Relaxed crystal structures

CoMoO(PO4) (C2/c), relaxed in r2SCAN+U:
{"group": "C2/c", "cell": {"a": 7.863, "b": 7.825, "c": 7.228, "beta": 121.96}, "sites": [["Co", "4b", 0, 0.5, 0], ["Mo", "4c", 0.25, 0.25, 0], ["P", "4e", 0, 0.1231, 0.25], ["O", "8f", 0.1843, 0.008, 0.3856], ["O", "8f", 0.0455, 0.2404, 0.1105], ["O", "4e", 0, 0.6189, 0.25]]}

CoMoO(PO4) (C2/c), relaxed in HSE06:
{"group": "C2/c", "cell": {"a": 7.752, "b": 7.751, "c": 7.277, "beta": 121.12}, "sites": [["Co", "4b", 0, 0.5, 0], ["Mo", "4c", 0.25, 0.25, 0], ["P", "4e", 0, 0.1213, 0.25], ["O", "8f", 0.1833, 0.0056, 0.3866], ["O", "8f", 0.0514, 0.2392, 0.1161], ["O", "4e", 0, 0.6245, 0.25]]}

CoMnO(PO4) (C2/c), relaxed in r2SCAN:
{"group": "C2/c", "cell": {"a": 7.897, "b": 7.383, "c": 7.435, "beta": 125.85}, "sites": [["Co", "4b", 0, 0.5, 0], ["Mn", "4c", 0.25, 0.25, 0], ["P", "4e", 0, 0.1261, 0.25], ["O", "8f", 0.1909, 0.0007, 0.3971], ["O", "8f", 0.0502, 0.2436, 0.1182], ["O", "4e", 0, 0.6454, 0.25]]}

CoMoO(PO4) (Pnnm), relaxed in r2SCAN+U:
{"group": "Pnnm", "cell": {"a": 8.376, "b": 8.371, "c": 5.853}, "sites": [["Mo", "4e", 0, 0, 0.2547], ["Co", "4g", 0.3694, 0.1469, 0.5], ["P", "4g", 0.2314, 0.2543, 0], ["O", "4g", 0.4069, 0.3699, 0.5], ["O", "4g", 0.4026, 0.3238, 0], ["O", "4g", 0.1138, 0.3949, 0], ["O", "8h", 0.2117, 0.1497, 0.218]]}
